Relaxed point defects in Th2ZrO6 (C2/c)

Each is one defect in a periodic cell, named by the atoms that it adds and removes. Nearby atoms may have rearranged, and its site needn't be the most stable one. Unless it was free, the lattice is the bulk crystal's, which may come from another functional.

One O vacancy (O47Th16Zr8), loosely relaxed in r2SCAN:
71
Lattice="2.5453 5.436 -7.4564 2.5453 -5.436 -7.4564 -9.6415 0 -7.3998" pbc="T T T"
O -5.704 -1.42 -18.744
Th -4.057 0.005 -17.987
O -2.322 -1.398 -17.351
O -1.947 1.244 -17.308
Zr -6.446 -2.838 -16.753
Zr -0.364 -0.124 -16.756
Zr -6.498 2.541 -16.585
O -4.904 -1.455 -16.109
O -4.657 1.349 -16.102
Th -2.802 -2.719 -15.49
Th 3.31 -0.018 -15.532
Th -2.815 2.709 -15.467
O -0.866 -1.304 -15.153
O -6.95 -4.057 -15.118
O -1.135 1.295 -14.609
Th -5.322 0.001 -14.254
O 2.905 1.464 -13.658
O -3.562 -4.035 -13.612
O 2.602 -1.312 -13.604
O -3.182 -1.245 -13.611
O -3.574 1.4 -13.593
O -3.202 4.19 -13.591
Zr -1.658 0.119 -12.986
O -0.065 -1.231 -12.451
O -5.876 4.118 -12.466
O -6.165 -3.97 -12.406
O -5.771 -1.327 -12.41
O 0.325 1.423 -12.387
O -6.171 1.457 -12.436
Th 2.055 0.027 -11.759
Th -4.087 2.736 -11.751
Th -4.065 -2.715 -11.747
O -2.145 -4.149 -11.396
O -8.209 -1.339 -11.448
O -2.143 1.321 -11.399
O -2.393 -1.268 -10.955
O 3.694 1.471 -10.984
O -2.413 4.124 -10.891
Th -0.471 -2.724 -10.582
Th -6.559 -0.015 -10.537
Th -0.461 2.72 -10.548
O 1.585 4.009 -9.955
O 1.269 -4.088 -9.895
O 1.604 -1.454 -9.91
O -4.8 -1.408 -9.856
O -4.463 1.247 -9.888
O 1.337 1.377 -9.752
Zr -2.915 -0.133 -9.292
O -1.355 -4.202 -8.711
O -7.389 -1.44 -8.674
O -1.021 -1.411 -8.731
O -1.356 1.241 -8.712
O -7.087 1.342 -8.715
O -0.978 4.032 -8.697
Th 0.738 -0.044 -8.036
O -3.433 -1.284 -7.642
O 2.435 3.819 -7.363
O 2.404 -1.448 -7.199
O -3.67 1.306 -7.202
Th -1.762 -2.722 -6.831
Th -7.826 0.011 -6.832
Th -1.731 2.741 -6.839
O -0.056 -1.326 -6.174
O 0.381 1.467 -6.231
Zr 1.9 -2.61 -5.563
Zr -4.17 0.132 -5.586
Zr 1.911 2.835 -5.602
O -2.654 -1.239 -4.979
O -2.256 1.413 -5.004
Th -0.522 0.009 -4.319
O 1.146 1.44 -3.52

One O vacancy (O47Th16Zr8, charge -2, atomic moments summing to 1.3 μB), loosely relaxed in r2SCAN:
71
Lattice="2.5453 5.436 -7.4564 2.5453 -5.436 -7.4564 -9.6415 0 -7.3998" pbc="T T T"
O -5.799 -1.434 -18.55
Th -4.099 -0.024 -17.995
O -2.342 -1.416 -17.365
O -1.941 1.237 -17.315
Zr -0.356 -0.124 -16.762
O -4.599 1.296 -16.124
O -4.871 -1.501 -16.034
Th 3.318 0.024 -15.551
Th -2.788 -2.715 -15.483
Th -2.847 2.698 -15.472
O -0.859 -1.307 -15.157
O -6.934 -3.979 -15.11
O -1.147 1.291 -14.621
Th -5.354 0.018 -14.252
O 2.886 1.475 -13.691
O -3.508 -4.043 -13.593
O -3.164 -1.257 -13.601
O 2.685 -1.334 -13.631
O -3.553 1.369 -13.577
O -3.208 4.18 -13.577
Zr -7.611 2.751 -13.304
Zr -1.671 0.129 -12.987
Zr -7.724 -2.664 -12.934
O -0.046 -1.233 -12.469
O -5.933 4.094 -12.482
O -6.119 -3.99 -12.418
O -5.761 -1.366 -12.409
O -6.173 1.399 -12.392
O 0.314 1.423 -12.414
Th -4.113 2.731 -11.765
Th -4.06 -2.727 -11.745
Th 2.079 0.035 -11.75
O -8.211 -1.331 -11.49
O -2.143 -4.172 -11.378
O -2.139 1.328 -11.399
O 3.744 1.478 -11.097
O -2.385 -1.252 -10.977
O -2.438 4.104 -10.883
Th -0.484 -2.707 -10.583
Th -6.565 -0.044 -10.519
Th -0.451 2.723 -10.546
O 1.526 3.995 -9.97
O 1.232 -4.077 -9.913
O 1.518 -1.471 -9.889
O -4.757 -1.417 -9.857
O -4.438 1.244 -9.897
O 1.298 1.301 -9.867
Zr 3.182 -2.757 -9.409
Zr -2.915 -0.14 -9.284
Zr 3.075 2.494 -9.012
O -1.381 -4.167 -8.723
O -7.318 -1.449 -8.698
O -1.064 -1.377 -8.74
O -6.996 1.297 -8.679
O -1.348 1.272 -8.705
O -1.005 4.08 -8.702
Th 0.732 -0.009 -8.025
O -3.459 -1.268 -7.625
O 2.516 4.074 -7.459
O 2.366 -1.389 -7.154
O -3.641 1.304 -7.221
Th -7.817 0.026 -6.859
Th -1.779 -2.713 -6.83
Th -1.697 2.756 -6.831
O -0.119 -1.312 -6.192
O 0.332 1.407 -6.143
Zr -4.17 0.139 -5.605
O -2.686 -1.241 -4.979
O -2.282 1.421 -5.012
Th -0.527 -0.003 -4.316
O 1.128 1.349 -3.396

One O vacancy (O47Th16Zr8, charge -4), loosely relaxed in r2SCAN:
71
Lattice="2.5453 5.436 -7.4564 2.5453 -5.436 -7.4564 -9.6415 0 -7.3998" pbc="T T T"
O -5.827 -1.422 -18.461
Th -4.101 -0.012 -18.009
O -2.321 -1.397 -17.352
O -1.955 1.254 -17.328
Zr -6.445 -2.699 -16.755
Zr -0.361 -0.14 -16.784
O -4.604 1.291 -16.159
O -4.844 -1.5 -15.996
Th 3.304 0.006 -15.559
Th -2.763 -2.704 -15.471
Th -2.9 2.697 -15.463
O -0.838 -1.313 -15.153
O -6.952 -3.935 -15.071
O -1.163 1.296 -14.632
Th -5.374 0.055 -14.249
O 2.845 1.477 -13.729
O -3.461 -4.047 -13.582
O -3.109 -1.285 -13.586
O 2.679 -1.327 -13.624
O -3.511 1.322 -13.552
O -3.199 4.18 -13.57
Zr -7.576 2.711 -13.446
Zr -1.657 0.149 -12.979
O -0.027 -1.253 -12.458
O -6.071 -3.962 -12.434
O -5.709 -1.327 -12.397
O -6.187 1.403 -12.362
O 0.291 1.402 -12.432
O -5.934 4.136 -12.443
Th -4.136 2.734 -11.794
Th -4.053 -2.715 -11.749
Th 2.081 0.011 -11.748
O -8.187 -1.32 -11.541
O -2.14 -4.191 -11.362
O -2.131 1.331 -11.383
O 3.788 1.446 -11.237
O -2.386 -1.248 -10.969
O -2.446 4.086 -10.903
Th -0.495 -2.709 -10.575
Th -6.57 -0.033 -10.519
Th -0.43 2.707 -10.511
O 1.53 3.984 -9.976
O 1.157 -4.121 -9.922
O 1.486 -1.5 -9.863
O -4.437 1.258 -9.904
O 1.323 1.257 -9.933
O -4.742 -1.406 -9.836
Zr -2.93 -0.142 -9.267
Zr 3.009 2.514 -8.872
O -1.42 -4.141 -8.725
O -7.301 -1.418 -8.732
O -1.097 -1.365 -8.735
O -1.353 1.274 -8.711
O -1.055 4.13 -8.737
O -6.968 1.308 -8.645
Th 0.744 0.026 -8.014
O -3.48 -1.259 -7.594
O 2.55 4.222 -7.485
O 2.375 -1.383 -7.161
O -3.618 1.291 -7.248
Th -7.801 0.023 -6.854
Th -1.793 -2.715 -6.837
Th -1.644 2.746 -6.84
O -0.124 -1.331 -6.198
O 0.328 1.368 -6.065
Zr 1.896 -2.709 -5.559
Zr -4.151 0.14 -5.613
O -2.68 -1.253 -4.965
O -2.299 1.409 -5.031
Th -0.521 -0.011 -4.307
O 1.09 1.315 -3.281

One O vacancy (O47Th16Zr8, charge -3, atomic moments summing to 0.6 μB), loosely relaxed in r2SCAN:
71
Lattice="2.5453 5.436 -7.4564 2.5453 -5.436 -7.4564 -9.6415 0 -7.3998" pbc="T T T"
O -5.863 -1.414 -18.464
Th -4.096 -0.056 -17.997
O -2.345 -1.447 -17.366
O -1.936 1.218 -17.314
Zr -0.355 -0.129 -16.761
Zr -6.523 2.5 -16.339
O -4.576 1.252 -16.147
O -4.869 -1.55 -16.004
Th -2.786 -2.734 -15.477
Th 3.305 0.055 -15.544
Th -2.874 2.676 -15.464
O -0.859 -1.298 -15.153
O -6.917 -3.963 -15.052
O -1.146 1.299 -14.627
Th -5.351 0.01 -14.257
O 2.867 1.539 -13.705
O -3.487 -4.083 -13.578
O -3.141 -1.303 -13.595
O 2.669 -1.271 -13.635
O -3.502 1.295 -13.555
O -3.198 4.155 -13.567
Zr -7.508 2.711 -13.382
Zr -1.679 0.135 -12.986
Zr -7.655 -2.714 -12.948
O -0.033 -1.231 -12.465
O -6.07 -4.023 -12.415
O -5.759 -1.411 -12.434
O -6.171 1.36 -12.372
O 0.305 1.433 -12.414
O -5.975 4.095 -12.444
Th -4.051 -2.75 -11.75
Th -4.124 2.71 -11.787
Th 2.079 0.063 -11.747
O -8.212 -1.315 -11.577
O -2.133 -4.179 -11.371
O -2.132 1.328 -11.383
O 3.796 1.463 -11.162
O -2.391 -1.243 -10.999
O -2.453 4.092 -10.878
Th -0.495 -2.689 -10.59
Th -6.569 -0.065 -10.524
Th -0.449 2.741 -10.539
O 1.488 4.049 -9.99
O 1.238 -4.018 -9.883
O -4.75 -1.441 -9.862
O 1.465 -1.434 -9.885
O -4.431 1.23 -9.912
O 1.324 1.336 -9.854
Zr 3.118 -2.708 -9.396
Zr -2.918 -0.137 -9.294
O -7.318 -1.472 -8.769
O -1.111 -1.374 -8.764
O -1.389 -4.155 -8.726
O -1.347 1.289 -8.701
O -1.009 4.093 -8.699
O -6.923 1.21 -8.634
Th 0.694 0.004 -8.025
O -3.488 -1.244 -7.617
O 2.497 4.13 -7.51
O 2.339 -1.392 -7.183
O -3.623 1.319 -7.213
Th -7.803 -0.03 -6.866
Th -1.802 -2.688 -6.833
Th -1.683 2.779 -6.817
O -0.221 -1.216 -6.232
O 0.345 1.452 -6.146
Zr -4.171 0.14 -5.617
O -2.708 -1.24 -4.97
O -2.272 1.434 -5.002
Th -0.512 0.022 -4.316
O 1.127 1.333 -3.309

One O vacancy (O47Th16Zr8, charge -1, atomic moments summing to 0.6 μB), relaxed in r2SCAN:
71
Lattice="2.5453 5.436 -7.4564 2.5453 -5.436 -7.4564 -9.6415 0 -7.3998" pbc="T T T"
O -5.712 -1.431 -18.709
Th -4.074 -0.002 -17.99
O -2.33 -1.406 -17.363
O -1.934 1.239 -17.315
Zr -6.439 -2.818 -16.76
Zr -0.371 -0.123 -16.76
Zr -6.498 2.494 -16.496
O -4.884 -1.478 -16.082
O -4.596 1.323 -16.122
Th -2.802 -2.712 -15.483
Th 3.298 0 -15.547
Th -2.821 2.705 -15.461
O -0.872 -1.299 -15.153
O -6.942 -4.059 -15.142
O -1.135 1.298 -14.599
Th -5.351 0.011 -14.254
O 2.897 1.472 -13.675
O -3.556 -4.046 -13.614
O -3.17 -1.261 -13.599
O 2.606 -1.304 -13.601
O -3.57 1.376 -13.585
O -3.2 4.183 -13.582
Zr -7.678 2.816 -13.08
Zr -1.672 0.116 -12.986
Zr -7.751 -2.632 -12.915
O -0.061 -1.226 -12.457
O -5.888 4.102 -12.492
O -6.147 -3.983 -12.419
O -5.775 -1.34 -12.405
O -6.161 1.437 -12.369
O 0.339 1.431 -12.381
Th -4.067 -2.717 -11.754
Th -4.091 2.726 -11.756
Th 2.074 0.04 -11.747
O -8.213 -1.315 -11.451
O -2.14 -4.146 -11.407
O -2.142 1.324 -11.4
O 3.728 1.509 -11.058
O -2.39 -1.258 -10.962
O -2.422 4.128 -10.893
Th -0.474 -2.711 -10.588
Th -6.555 -0.028 -10.524
Th -0.457 2.729 -10.546
O 1.525 4.028 -9.979
O 1.246 -4.076 -9.903
O 1.579 -1.457 -9.918
O -4.782 -1.417 -9.857
O -4.449 1.246 -9.878
O 1.314 1.387 -9.749
Zr -2.908 -0.131 -9.288
O -1.375 -4.192 -8.72
O -7.343 -1.445 -8.666
O -1.03 -1.412 -8.732
O -1.361 1.246 -8.708
O -7.068 1.335 -8.707
O -0.994 4.04 -8.693
Th 0.742 -0.059 -8.037
O -3.438 -1.269 -7.633
O 2.409 3.889 -7.41
O 2.392 -1.458 -7.183
O -3.666 1.316 -7.198
Th -1.765 -2.716 -6.825
Th -7.828 0.009 -6.849
Th -1.722 2.749 -6.838
O -0.074 -1.321 -6.167
O 0.397 1.47 -6.238
Zr -4.174 0.131 -5.596
O -2.67 -1.237 -4.986
O -2.25 1.422 -5.01
Th -0.527 0.008 -4.311
O 1.133 1.415 -3.479

One O vacancy (O47Th16Zr8, charge +1, atomic moments summing to 0.5 μB), loosely relaxed in r2SCAN:
71
Lattice="2.5453 5.436 -7.4564 2.5453 -5.436 -7.4564 -9.6415 0 -7.3998" pbc="T T T"
O -5.72 -1.396 -18.721
Th -4.044 0.015 -17.974
O -2.32 -1.398 -17.351
O -1.951 1.248 -17.299
Zr -0.361 -0.124 -16.751
Zr -6.448 -2.852 -16.733
O -4.9 -1.45 -16.109
O -4.701 1.38 -16.111
Th -2.803 -2.723 -15.492
Th 3.319 -0.035 -15.516
Th -2.813 2.705 -15.462
O -0.868 -1.312 -15.153
O -6.954 -4.075 -15.103
O -1.127 1.294 -14.605
Th -5.306 -0.022 -14.256
O 2.9 1.453 -13.665
O -3.562 -4.038 -13.62
O 2.609 -1.321 -13.582
O -3.223 -1.237 -13.614
O -3.57 1.392 -13.601
O -3.216 4.187 -13.589
Zr -1.664 0.123 -12.981
O -0.07 -1.233 -12.451
O -6.19 1.458 -12.506
O -6.154 -3.967 -12.406
O -5.82 -1.32 -12.394
O 0.316 1.423 -12.373
O -5.904 4.124 -12.441
Th 2.03 0.021 -11.751
Th -4.083 2.743 -11.76
Th -4.073 -2.715 -11.748
O -2.148 -4.151 -11.4
O -2.152 1.325 -11.399
O -8.255 -1.444 -11.278
O 3.713 1.468 -11.057
O -2.393 -1.272 -10.948
O -2.409 4.116 -10.884
Th -0.475 -2.731 -10.572
Th -6.547 0.001 -10.545
Th -0.468 2.714 -10.544
O 1.594 4.034 -9.97
O 1.298 -4.092 -9.895
O 1.59 -1.452 -9.903
O -4.801 -1.398 -9.854
O -4.483 1.247 -9.899
O 1.4 1.406 -9.728
Zr 3.206 2.709 -9.424
Zr -2.924 -0.139 -9.284
O -1.344 -4.209 -8.709
O -7.383 -1.4 -8.694
O -1.015 -1.414 -8.708
O -1.34 1.231 -8.721
O -7.117 1.355 -8.729
O -0.963 4.027 -8.691
Th 0.736 -0.067 -8.047
O -3.436 -1.294 -7.635
O 2.447 3.716 -7.373
O 2.409 -1.461 -7.196
O -3.665 1.293 -7.217
Th -1.73 2.737 -6.852
Th -1.752 -2.726 -6.819
Th -7.827 0.002 -6.815
O 0.416 1.461 -6.254
O -0.01 -1.338 -6.136
Zr -4.17 0.128 -5.593
Zr 1.886 -2.632 -5.541
Zr 1.878 2.866 -5.508
O -2.643 -1.231 -4.976
O -2.253 1.419 -5.008
Th -0.525 0.034 -4.343
O 1.164 1.478 -3.571

One O vacancy (O95Th32Zr16, charge +2), loosely relaxed in r2SCAN:
143
Lattice="12.1868 0 -0.0565 2.5453 10.872 -7.4564 -2.5453 10.872 7.4564" pbc="T T T"
Th 4.338 10.882 -6.856
O 12.515 12.34 -6.277
O 6.427 9.627 -6.185
O 12.193 9.553 -6.174
O 6.08 12.268 -6.181
Zr 7.964 10.987 -5.569
Zr 1.892 8.274 -5.544
O 3.788 9.572 -4.985
O 9.558 9.648 -5.013
O 3.5 12.346 -5.003
O 9.981 12.313 -4.908
Th 11.681 10.877 -4.355
Th 5.546 8.164 -4.338
Th 5.554 13.617 -4.341
O 7.479 6.73 -3.981
O 7.473 12.182 -3.951
O 1.386 9.454 -3.891
O 1.365 14.845 -3.823
O 13.384 12.342 -3.731
O 13.333 6.895 -3.564
O 7.218 9.596 -3.53
O 7.262 14.997 -3.487
Th 9.145 8.13 -3.168
Th 3.077 5.44 -3.105
Th 3.052 10.874 -3.124
Th 9.174 13.606 -3.131
Th 3.093 16.348 -3.12
O 11.202 14.92 -2.573
O 4.811 4.025 -2.47
O 11.247 3.97 -2.486
O 5.163 6.685 -2.456
O 10.923 6.768 -2.473
O 11.223 9.415 -2.494
O 4.829 14.923 -2.462
O 5.167 17.558 -2.453
O 10.91 17.649 -2.453
O 4.808 9.489 -2.45
O 5.079 12.128 -2.434
O 11.193 12.291 -2.203
Zr 12.907 13.676 -2.174
Zr 6.729 5.296 -1.872
Zr 12.826 8.039 -1.934
Zr 6.689 10.748 -1.892
Zr 6.729 16.189 -1.875
Zr 0.627 18.882 -1.812
O 8.649 4.03 -1.284
O 8.282 6.674 -1.297
O 2.518 6.769 -1.28
O 2.217 9.413 -1.253
O 8.59 9.46 -1.323
O 8.305 12.107 -1.318
O 2.282 14.926 -1.297
O 8.659 14.897 -1.271
O 8.306 17.532 -1.276
O 2.536 17.663 -1.267
O 2.21 3.968 -1.235
O 2.195 12.272 -1.225
Th 10.287 10.804 -0.656
Th 4.298 2.704 -0.596
Th 10.385 5.428 -0.629
Th 4.291 8.128 -0.611
Th 4.28 13.608 -0.613
Th 10.412 16.261 -0.633
Th 4.291 19.024 -0.6
O 6.215 4.128 -0.25
O 0.123 1.446 -0.181
O 0.113 6.958 -0.181
O 6.197 9.602 -0.234
O 6.209 14.999 -0.248
O 0.132 17.628 -0.216
O 6.221 20.443 -0.245
O 12.106 14.525 0.043
O 12.058 4.019 0.168
O 5.957 6.718 0.218
O 12.059 9.602 0.213
O 5.983 12.192 0.192
O 5.963 17.594 0.215
O 12.058 20.248 0.17
O 5.983 1.3 0.289
Th 7.9 2.728 0.596
Th 1.78 5.46 0.613
Th 7.858 8.157 0.576
Th 1.879 10.825 0.646
Th 7.9 13.613 0.574
Th 1.818 16.296 0.608
Th 7.898 19.031 0.576
O 10.116 12.321 1.14
O 9.982 6.924 1.229
O 9.601 9.549 1.22
O 3.563 12.281 1.23
O 9.997 17.771 1.228
O 9.671 4.115 1.291
O 3.88 4.194 1.284
O 3.536 6.844 1.279
O 3.88 9.643 1.257
O 9.708 14.973 1.283
O 3.883 15.054 1.268
O 3.527 17.696 1.276
Zr 11.549 2.796 1.803
Zr -0.625 8.294 1.843
Zr 5.494 11.012 1.82
Zr 5.444 5.558 1.859
Zr 5.464 16.44 1.852
Zr -0.673 13.75 1.983
O 0.901 12.309 2.305
O 7.003 4.201 2.426
O 7.354 6.855 2.43
O 7.012 9.639 2.435
O 7.419 12.277 2.401
O 1.21 14.975 2.443
O 7.029 15.066 2.424
O 7.36 17.714 2.427
O 1.223 4.127 2.46
O 0.918 6.927 2.46
O 1.312 9.542 2.452
O 0.923 17.783 2.463
Th 9.102 5.507 3.074
Th 3.04 8.159 3.144
Th 9.134 10.878 3.095
Th 3.036 13.606 3.113
Th 9.109 16.335 3.106
O 4.968 12.188 3.431
O 4.943 6.713 3.508
O -1.125 9.485 3.454
O -1.17 14.94 3.598
O 10.811 12.372 3.85
O 10.785 6.891 3.917
O 4.697 15.006 3.943
O 4.696 9.582 3.961
Th 6.623 8.147 4.319
Th 0.527 10.86 4.325
Th 6.628 13.577 4.312
O 8.736 9.409 4.945
O 2.255 9.475 5.007
O 2.631 12.119 4.981
O 8.393 12.188 4.978
Zr 4.187 10.734 5.591
Zr -1.906 13.491 5.617
O 5.736 12.111 6.149
O -0.362 9.424 6.167
O 6.11 9.463 6.17
O -0.009 12.195 6.16
Th 7.852 10.851 6.813
